Relaxed structures: amorphous Si oxynitride with 83% N

A learned potential made each cell by melting and quenching, and DFT then relaxed it at 0 K.

A cell of the glass, with its volume free (N48O10Si41), relaxed in r2SCAN+rVV10:
99
Lattice="10.3072 0 0 0 10.3072 0 0 0 10.3072" pbc="T T T"
N 4.574 2.335 0.39
O 6.758 7.497 0.394
Si 4.545 0.585 0.491
Si 3.031 3.147 0.46
Si 5.299 6.626 0.672
Si 8.595 2.111 0.93
N 7.289 3.191 0.946
N 0.558 4.56 0.91
Si 8.33 7.138 0.908
N 3.33 4.719 1.084
Si 1.898 5.723 1.11
N 5.768 9.799 1.072
Si 9.585 9.835 1.325
O 3.234 0.121 1.377
N 8.192 0.526 1.445
N 1.911 2.307 1.502
O 7.969 5.761 1.734
N 8.633 8.5 1.846
Si 0.665 3.301 2.124
Si 7.162 9.532 2.063
Si 1.992 0.76 2.215
O 0.66 10.111 2.165
N 9.547 2.417 2.304
Si 7.234 4.358 2.276
N 4.825 6.739 2.327
Si 3.944 5.171 2.702
N 5.611 4.232 2.827
N 2.2 6.074 2.772
Si 4.985 7.881 3.643
N 6.58 8.733 3.579
O 0.966 3.498 3.736
N 8.171 4.007 3.723
N 2.205 1.043 3.933
Si 8.815 2.391 3.894
O 9.982 6.213 3.932
N 3.587 4.123 4.116
Si 1.3 6.268 4.135
N 3.816 9.081 4.137
Si 5.063 3.289 4.161
N 4.907 1.466 4.307
O 7.564 1.382 4.363
Si 3.631 0.382 4.578
Si 8.755 5.314 4.632
Si 1.218 2.195 4.75
O 1.543 7.783 4.894
Si 7.669 8.265 4.863
N 9.93 1.661 5.005
N 9.199 9.049 4.976
N 4.474 6.982 5.09
N 7.687 6.528 5.163
Si 6.278 1.539 5.373
Si 2.787 4.208 5.602
N 1.633 5.407 5.581
N 5.969 3.21 5.696
Si 3.355 8.234 5.656
Si 0.178 8.206 5.82
Si 9.668 0.213 5.894
O 9.43 4.565 5.918
N 1.938 2.825 6.162
N 0.791 9.687 6.301
N 7.167 8.481 6.53
N 3.421 10.019 6.481
Si 4.36 6.178 6.612
Si 0.355 5.303 6.696
N 6.179 0.601 6.815
N 3.891 4.558 6.842
Si 7.222 6.8 6.831
N 10.195 6.988 7.02
Si 5.101 3.356 7.19
N 3.277 7.326 7.252
N 5.786 6.152 7.42
N 8.921 0.385 7.498
Si 7.399 9.861 7.498
Si 1.905 9.985 7.477
Si 4.634 0.513 7.603
N 4.022 2.076 7.632
Si 2.349 2.425 7.826
N 1.31 1.108 8.161
N 7.947 6.009 8.207
N 0.179 4.881 8.367
N 6.202 3.527 8.506
Si 9.535 6.324 8.539
Si 6.486 5.24 8.664
N 1.924 8.869 8.734
Si 10.05 0.835 8.883
Si 3.055 7.614 8.973
O 7.088 9.303 8.981
N 4.654 10.22 9.182
N 2.135 3.341 9.268
Si 0.475 3.749 9.635
N 9.675 2.29 9.812
N 4.566 7.647 9.796
Si 0.715 8.268 9.806
Si 5.732 8.955 9.838
N 9.587 7.177 9.999
N 10.152 9.788 10.012
Si 5.887 3.411 10.246
N 1.906 6.995 10.227
N 5.787 5.162 10.26

A cell of the glass, with its volume free (N48O10Si41), relaxed in r2SCAN+rVV10:
99
Lattice="10.3229 0 0 0 10.3229 0 0 0 10.3229" pbc="T T T"
N 4.582 6.505 0.044
N 5.305 0.727 0.443
Si 1.423 4.251 0.399
N 10.075 4.709 0.476
N 2.719 0.065 0.625
N 9.273 7.881 0.789
O 0.23 1.527 0.873
Si 2.236 8.758 1
Si 7.657 7.253 1.064
Si 8.968 1.543 1.186
Si 1.441 0.71 1.559
Si 4.796 7.074 1.649
N 7.811 5.664 1.794
N 0.909 9.418 1.78
N 8.613 0.04 2.018
N 1.831 4.307 2.038
Si 9.244 4.694 1.979
N 6.327 7.94 2.026
N 3.391 8.014 2.017
Si 9.662 9.032 2.008
N 8.729 3.03 2.105
Si 4.962 1.342 2.182
N 4.109 2.739 2.325
N 6.566 1.471 2.735
N 5.078 5.688 2.758
Si 2.611 3.005 2.945
N 1.778 1.434 3.067
Si 6.752 5.501 3.129
Si 7.642 2.64 3.342
Si 7.617 0.277 3.391
N 10.001 5.486 3.43
Si 1.421 5.154 3.514
N 4.275 0.278 3.619
O 9.576 8.633 3.605
Si 3.072 7.997 3.729
Si 6.285 8.033 3.844
N 6.915 4.015 3.99
N 2.546 6.363 4.023
Si 2.638 0.429 4.159
Si 4.229 5.958 4.243
N 7.383 6.748 4.22
N 1.965 9.142 4.34
N 8.425 1.453 4.355
N 2.072 3.81 4.445
N 4.656 7.668 4.417
N 6.713 9.587 4.419
Si 9.023 6.387 4.703
Si 0.313 8.873 4.883
Si 5.343 0.263 4.979
Si 5.973 3.688 5.377
N 5.771 1.892 5.573
N 4.891 5.082 5.6
O 2.71 1.074 5.691
Si 9.415 1.331 5.697
N 10.081 7.471 5.653
N 10.117 2.912 5.84
N 10.288 10.205 5.914
Si 1.357 3.689 5.99
N 8.852 5.459 6.161
N 4.762 9.884 6.49
Si 8.921 3.876 6.649
N 7.145 3.606 6.707
N 1.109 5.296 6.69
Si 10.113 6.322 6.931
Si 3.253 0.197 6.991
Si 6.806 1.854 6.956
N 8.393 1.271 7.132
Si 4.849 6.076 7.077
O 5.759 7.47 7.274
O 2.049 9.433 7.297
N 2.343 3.379 7.425
Si 0.55 10.011 7.568
N 3.314 6.461 7.76
Si 5.415 8.982 7.835
Si 2.268 5.063 7.907
N 0.544 1.245 8.328
N 9.325 3.585 8.321
N 5.422 5.045 8.268
Si 6.571 3.832 8.402
N 3.361 1.084 8.46
N 6.176 2.181 8.514
Si 9.246 1.845 8.563
Si 2.042 2.166 8.598
O 10.107 8.984 8.575
O 6.555 9.922 8.574
N 9.764 6.4 8.658
N 4.188 8.889 9.053
Si 3.371 7.334 9.278
Si 9.104 4.911 9.395
O 2.007 5.187 9.51
Si 6.598 0.922 9.626
N 7.382 4.702 9.629
Si 6.056 5.915 9.617
Si 0.007 7.729 9.63
Si 3.936 0.16 9.816
O 7.038 7.205 9.872
N 8.266 1.376 9.95
N 1.785 7.756 10.007
O 1.967 2.826 10.091

A cell of the glass, with its volume free (N48O10Si41), relaxed in r2SCAN+rVV10:
99
Lattice="10.3886 0 0 0 10.3886 0 0 0 10.3886" pbc="T T T"
O 2.099 5.117 0.044
N 5.149 3.847 0.065
N 8.199 7.763 0.062
N 8.992 2.572 0.244
Si 4.399 8.064 0.267
N 4.496 9.781 0.312
Si 8.077 1.101 0.508
Si 9.393 8.85 0.527
Si 6.974 6.762 0.636
N 3.639 1.664 0.871
N 2.854 7.636 0.905
N 1.799 10.366 1.096
O 8.913 10.278 1.215
N 9.811 4.985 1.272
Si 2.651 5.967 1.328
N 5.591 7.489 1.34
N 6.622 1.348 1.447
Si 5.044 0.527 1.542
Si 9.868 3.283 1.508
N 0.172 8.012 1.493
O 0.946 2.605 1.64
Si 5.406 4.466 1.645
N 6.931 5.296 1.562
Si 1.728 8.742 1.678
O 4.005 5.277 1.939
Si 2.063 1.475 2.046
Si 0.001 6.391 2.114
Si 8.394 4.966 2.316
O 1.538 5.986 2.515
N 8.555 3.288 2.722
Si 7.083 2.366 2.836
N 5.769 3.503 3.022
Si 5.76 7.561 3.051
N 9.042 6.319 3.193
O 2.169 8.979 3.205
N 4.936 10.278 3.186
N 7.149 8.602 3.286
N 2.365 1.528 3.654
N 6.487 6.245 4.028
N 4.369 7.814 3.969
Si 3.548 9.326 3.99
Si 6.569 10.096 3.994
N 7.309 1.288 4.141
Si 7.961 7.28 4.093
Si 5.919 4.618 4.37
N 4.323 4.897 4.989
Si 2.536 1.138 5.243
O 2.403 6.681 5.245
Si 4.028 6.654 5.158
N 6.825 3.77 5.508
N 8.679 7.807 5.532
O 6.637 9.583 5.549
N 2.917 9.897 5.489
Si 7.709 2.23 5.611
Si 3.441 3.592 5.637
N 3.978 2.02 5.949
N 1.829 3.942 5.882
N 0.033 5.517 5.988
N 9.225 2.764 6.097
Si 1.703 5.669 6.259
Si 0.054 3.814 6.422
O 1.511 1.419 6.532
Si 7.837 8.99 6.481
Si 9.225 6.517 6.557
N 4.675 7.117 6.638
N 6.693 1.433 6.807
Si 6.879 4.532 7.013
O 9.003 10.027 7.005
Si 4.999 1.115 7.07
N 7.835 5.84 7.172
Si 2.873 9.56 7.242
N 4.608 9.825 7.398
N 1.776 8.333 7.51
Si 5.339 8.329 7.709
N 2.541 5.593 7.831
N 5.318 4.718 7.853
N 7.037 8.355 7.851
Si 4.201 6.119 7.953
N 9.608 7.191 8.088
Si 1.571 1.638 8.176
N 0.173 4.119 8.336
Si 6.819 1.806 8.443
Si 0.412 8.299 8.35
Si 9.301 0.203 8.513
N 10.271 1.581 8.545
N 7.521 3.435 8.519
N 2.501 0.289 8.665
N 5.12 1.81 8.716
Si 7.921 7.045 8.665
Si 1.777 4.494 8.943
N 2.531 2.929 8.972
Si 9.393 3.017 8.983
N 4.567 7.459 9.058
N 7.799 0.684 9.263
Si 6.229 4.492 9.306
N 10.125 9.399 9.437
N 6.875 5.999 9.545
Si 4.073 2.64 9.792
Si 3.016 0.198 10.29

A cell of the glass, with its volume free (N48O10Si41), relaxed in r2SCAN+rVV10:
99
Lattice="10.4112 0 0 0 10.4112 0 0 0 10.4112" pbc="T T T"
N 0.888 1.556 0.087
N 4.03 7.853 0.127
Si 6.952 2.15 0.38
O 8.553 4.755 0.373
Si 2.051 0.433 0.692
Si 9.476 6.131 0.744
N 3.818 0.436 0.772
N 2.946 3.358 0.862
N 6.381 6.254 1.006
Si 8.06 8.787 1.087
Si 5.337 7.594 1.216
N 8.894 10.389 1.287
O 0.477 5.661 1.368
N 6.41 8.86 1.687
N 8.803 7.344 1.774
N 6.977 2.064 2.144
N 1.973 0.395 2.412
Si 3.429 3.799 2.448
N 5.085 4.291 2.372
Si 3.745 0.634 2.523
Si 8.255 0.962 2.638
Si 5.99 5.675 2.556
N 4.843 6.995 2.831
Si 0.813 5.034 2.856
N 2.571 5.278 2.996
Si 3.205 6.848 3.035
Si 5.758 2.89 3.058
N 0.578 3.46 3.131
Si 6.079 9.616 3.132
N 4.095 2.228 3.204
N 2.106 8.075 3.219
Si 8.654 6.653 3.393
N 7.429 5.407 3.451
N 4.575 9.998 3.49
Si 1.507 9.786 3.629
N 7.586 10.159 3.637
O 9.342 1.556 3.663
N 10.273 6.15 3.815
N 10.391 9.036 3.959
Si 0.775 7.496 4.22
Si 10.051 2.879 4.358
N 8.179 7.766 4.584
Si 8.83 9.371 4.55
N 6.054 3.348 4.693
Si 7.304 4.544 4.991
N 1.926 0.003 5.178
N 8.865 3.878 5.284
Si 4.972 2.155 5.404
N 1.709 7.345 5.667
N 0.489 2.581 5.887
N 5.842 0.971 5.992
Si 1.873 1.518 6.117
N 3.415 2.404 6.081
N 6.783 5.851 6.07
Si 7.414 7.477 6.074
N 8.68 10.122 6.051
Si 1.938 8.989 6.235
N 6.202 8.712 6.304
O 2.866 4.936 6.423
Si 6.968 10.333 6.442
Si 9.885 3.848 6.686
Si 1.797 6.077 6.822
O 3.384 9.085 6.906
Si 3.529 3.673 7.232
N 0.302 5.301 7.161
Si 4.848 8.58 7.34
N 0.675 9.086 7.323
O 5.109 4.173 7.368
N 8.526 7.818 7.38
Si 5.825 5.66 7.48
Si 9.382 9.381 7.475
O 1.75 1.043 7.685
N 4.659 6.93 7.769
O 7.385 0.086 8.029
O 8.932 3.612 8.033
Si 1.088 10.215 8.529
N 2.082 6.44 8.568
N 3.04 3.189 8.824
Si 0.54 5.688 8.844
N 6.99 5.84 8.777
N 5.02 9.557 8.784
Si 8.168 7.158 8.885
N 9.828 10.325 8.944
Si 3.685 6.656 9.214
Si 6.611 9.882 9.288
N 0.484 4.122 9.646
N 9.705 6.67 9.56
Si 9.224 3.684 9.658
N 4.461 5.309 9.848
N 2.113 9.694 9.787
N 7.61 8.533 9.85
Si 1.724 3.037 10.042
Si 3.824 9.532 10.028
Si 4.167 3.665 10.054
Si 6.184 5.173 10.135
N 5.929 3.406 10.234
Si 9.622 0.869 10.339
N 8.608 2.246 10.288
O 6.475 0.671 10.352

A cell of the glass, with its volume free (N48O10Si41), relaxed in r2SCAN+rVV10:
99
Lattice="10.4309 0 0 0 10.4309 0 0 0 10.4309" pbc="T T T"
N 6.465 7.4 0.147
N 5.577 1.337 0.215
Si 8.917 4.075 0.191
N 8.191 2.515 0.522
Si 2.362 9.296 0.513
Si 4.861 10.316 0.587
O 1.85 5.578 0.67
N 3.337 7.81 0.709
Si 7.183 8.871 0.73
Si 9.9 9.868 1.094
N 3.36 0.025 1.373
O 4.358 5.505 1.398
Si 4.526 3.858 1.523
N 8.687 8.712 1.525
N 0.986 9.154 1.526
Si 3.002 6.382 1.572
N 5.78 9.336 1.561
N 8.764 4.52 1.874
Si 7.679 3.156 2.059
N 6.013 3.454 2.349
N 9.894 0.48 2.496
N 3.36 3.229 2.542
Si 3.573 0.153 3.098
O 0.321 6.117 3.109
Si 5.644 8.73 3.12
Si 0.709 9.805 3.141
Si 9.239 5.509 3.186
O 4.929 1.103 3.318
N 2.809 6.545 3.345
Si 8.662 8.543 3.276
N 7.759 2.12 3.416
N 8.3 6.862 3.523
N 5.555 7.019 3.465
N 7.167 9.432 3.593
Si 6.023 2.267 3.659
N 2.022 0.194 3.834
Si 9.129 1.21 3.903
N 4.204 9.183 3.953
Si 3.201 3.451 4.155
Si 1.505 5.906 4.18
O 1.587 4.186 4.271
N 10.133 8.912 4.263
Si 4.213 6.449 4.382
Si 6.903 6.832 4.456
N 0.14 2.011 4.583
N 9.351 4.585 4.669
N 4.161 4.776 4.888
Si 0.192 3.568 5.078
Si 1.568 1.153 5.195
N 8.599 0.329 5.304
N 6.836 5.368 5.344
Si 7.108 9.877 5.274
N 3.066 2.097 5.388
N 5.706 2.625 5.39
N 7.036 8.15 5.582
Si 5.551 4.286 5.744
Si 4.357 9.05 5.707
O 1.614 6.098 5.83
N 5.53 10.372 5.941
Si 8.424 5.137 6
N 4.461 7.26 5.982
Si 9.856 9.704 6.085
Si 4.619 1.473 6.216
N 0.84 0.299 6.487
O 0.596 3.852 6.629
N 8.993 6.565 6.728
N 3.24 9.531 6.913
Si 7.812 7.829 6.984
O 8.15 3.929 7.053
Si 1.453 5.125 7.194
N 0.395 8.461 7.215
N 8.491 9.386 7.349
Si 5.181 6.571 7.43
N 5.41 4.647 7.531
Si 1.597 9.563 7.548
N 4.262 1.389 8.005
N 6.676 7.089 7.974
Si 10.055 7.158 7.954
Si 7.094 3.978 8.282
N 2.481 4.422 8.443
N 0.689 6 8.449
Si 3.763 10.171 8.435
N 6.712 2.404 8.704
Si 4.069 4.787 8.908
N 4.314 6.496 8.921
Si 8.807 9.399 9.033
N 2.212 9.827 9.202
Si 5.066 2.237 9.289
N 8.949 7.635 9.261
Si 7.502 6.672 9.447
N 7.813 4.959 9.535
N 4.783 9.366 9.53
Si 1.277 5.002 9.696
N 7.535 10.121 9.947
O 10.015 10.138 9.893
Si 7.21 1.402 10.066
N 4.514 3.664 10.112
O 0.024 4.03 10.106
Si 4.75 7.704 10.105

A cell of the glass, with its volume free (N50O9Si42), relaxed in r2SCAN+rVV10:
101
Lattice="10.4034 0 0 0 10.4034 0 0 0 10.4034" pbc="T T T"
Si 5.162 9.918 0.034
N 2.489 7.909 0.087
Si 3.867 4.514 0.531
O 0.405 5.596 0.454
Si 7.327 0.567 0.602
N 4.899 3.078 0.583
N 7.171 7.32 0.675
N 8.683 9.907 0.859
N 6.995 4.62 0.958
N 4.638 5.991 1.056
Si 2.568 9.263 1.218
N 1.114 10.286 1.153
N 7.589 2.096 1.322
Si 9.172 2.837 1.371
O 2.61 4.035 1.49
Si 6.291 6.09 1.48
Si 8.248 8.317 1.525
N 6.037 10.264 1.479
Si 6.322 3.188 1.635
Si 10.299 5.748 1.991
N 9.546 7.323 2.219
N 10.138 1.882 2.444
N 9.551 4.252 2.368
N 3.908 9.348 2.573
Si 0.593 0.441 2.674
N 1.76 8.424 2.739
Si 5.494 9.754 2.958
Si 2.316 4.32 3.059
N 1.213 5.658 3.139
N 7.179 8.691 3.127
N 6.163 6.124 3.235
Si 0.197 8.231 3.25
N 6.242 3.288 3.399
N 9.86 9.767 3.431
Si 10.156 3.169 3.576
Si 2.711 9.278 3.833
N 1.898 0.478 3.927
N 3.79 4.486 3.898
O 7.701 0.901 4.006
Si 5.46 4.744 3.967
Si 8.294 9.815 3.984
N 1.426 3.191 4.128
Si 6.993 7.282 4.247
Si 7.325 2.403 4.48
N 5.283 10.371 4.615
N 8.81 3.232 4.689
O 8.204 6.231 4.696
Si 1.011 6.072 4.792
N 0.347 7.635 4.876
Si 2.03 1.78 5.009
Si 8.797 4.829 5.347
O 8.289 8.823 5.273
N 3.172 8.669 5.387
N 5.889 7.73 5.518
Si 3.543 4.567 5.619
O 10.372 5.086 5.565
N 2.514 5.969 5.57
N 3.639 2.357 5.681
Si 4.811 9.134 5.785
Si 5.049 1.197 5.87
N 6.421 2.3 5.984
N 5.305 4.92 5.973
Si 9.68 8.302 6.022
Si 2.729 7.405 6.476
N 1.469 1.599 6.711
N 7.906 4.68 6.75
Si 5.56 6.598 6.759
Si 6.547 3.699 6.999
N 10.027 9.614 7.014
N 4.662 10.341 7.065
O 2.856 4.172 7.208
Si 2.851 2.457 7.281
O 4.163 7.217 7.273
N 9.191 7.258 7.251
Si 0.663 0.355 7.767
Si 8.143 6.073 7.767
N 1.756 7.011 7.873
N 6.521 6.521 8.138
N 2.088 9.719 8.17
Si 2.149 5.383 8.345
Si 9.188 8.696 8.332
N 3.813 1.93 8.541
Si 3.531 0.124 8.575
O 0.842 4.471 8.598
N 6.418 3.446 8.702
N 7.655 8.963 8.835
Si 1.573 8.28 9.071
N 10.303 0.87 9.152
N 8.636 5.463 9.225
Si 6.686 7.789 9.398
Si 5.3 2.269 9.472
N 3.357 5.425 9.517
N 10.372 8.538 9.591
N 6.162 0.79 9.666
Si 10.086 4.719 9.699
Si 7.674 4.165 9.827
N 5.09 8.251 9.801
N 9.22 3.335 10.174
Si 3.918 7.014 10.26
N 3.573 10.365 10.334
Si 10.254 10.135 10.36
